Monoclinic Zr3TiP2Te4 from first principles

Zr3TiP2Te4 was built from Ti2PSe2 (R-3m; itself a constructed crystal) by replacing 75% of the Ti by Zr in an ordered pattern, then replacing Se by Te.

r2SCAN+D3(BJ): meta-GGA DFT (our DFT code), gave the structure
HSE06+D3(BJ): hybrid DFT (our DFT code), relaxed for itself
rVV10: plane-wave DFT (our DFT code), relaxed for itself

Computing times, on virtual CPUs of a shared AMD EPYC server
Method | k-points | One run
r2SCAN+D3(BJ) (our DFT code) | 8×5×3 | 1.7 min on 1 CPU
rVV10 (our DFT code) | 8×5×3 | 61 s on 1 CPU
r2SCAN+rVV10 (VASP) | 8×5×3 | not given
HSE06+D3(BJ) (our DFT code) | 8×5×3 | 96 s on 4 CPUs
sX-LDA (VASP) | 8×6×4 | not given
One run is the wall time to compute the 10-atom cell from scratch, at fixed geometry with those k-points, plus any analysis of its bands, orbitals and charges, which differs between methods. sX-LDA (VASP) takes its exact exchange from every second k-point along each axis.

The formation energy's elemental references include orthorhombic P. HSE06+D3(BJ) (our DFT code): In tests on layered crystals, this functional made a layer's own lattice about 1% too small, and put the layers about 3% too close. HSE06+D3(BJ) tends to make a metal's bands too wide and its moments too large, so a GGA is often nearer to measurement. The density of states is a broadened average over interpolated bands, and can be 20% or more from the value at the Fermi level itself.

The crystal is monoclinic (Pm). Its primitive cell in extended XYZ format, in Å:
10
Lattice="1.8893 3.2723 0 5.6711 -3.2742 0.0014 1.8888 -1.0905 -9.8029" pbc="T T T"
P 0.037 -0.022 -0.071
P 3.743 0.02 -0.039
Zr 3.774 -2.179 -8.376
Zr 7.564 -2.186 -8.414
Zr 3.778 -2.181 -1.447
Ti 1.894 1.088 -1.386
Te 5.743 -1.134 -3.276
Te 1.816 -1.049 -3.2
Te 3.768 0.006 -6.483
Te 5.681 -3.28 -6.512

At 0 K, r2SCAN+D3(BJ) finds no imaginary vibration at the zone centre.

Formation energy (eV/atom): r2SCAN+D3(BJ) gives −1.224, HSE06+D3(BJ) gives −1.256, rVV10 gives −1.005
Volume per atom (Å³): r2SCAN+D3(BJ) gives 24.26, HSE06+D3(BJ) gives 22.27, rVV10 gives 25.00
Bulk modulus (GPa): rVV10 gives 46
Density of states at E_F (states/eV per atom): r2SCAN+D3(BJ) gives 0.38, HSE06+D3(BJ) gives 0.34, rVV10 gives 0.45

It has no band gap in r2SCAN+D3(BJ), and the states at the Fermi level are mainly Zr d, Te p and Ti d. It has none in HSE06+D3(BJ) or sX-LDA either. VdW-DF2 in the program VASP disagrees on the volume per atom, giving 27.36 Å³.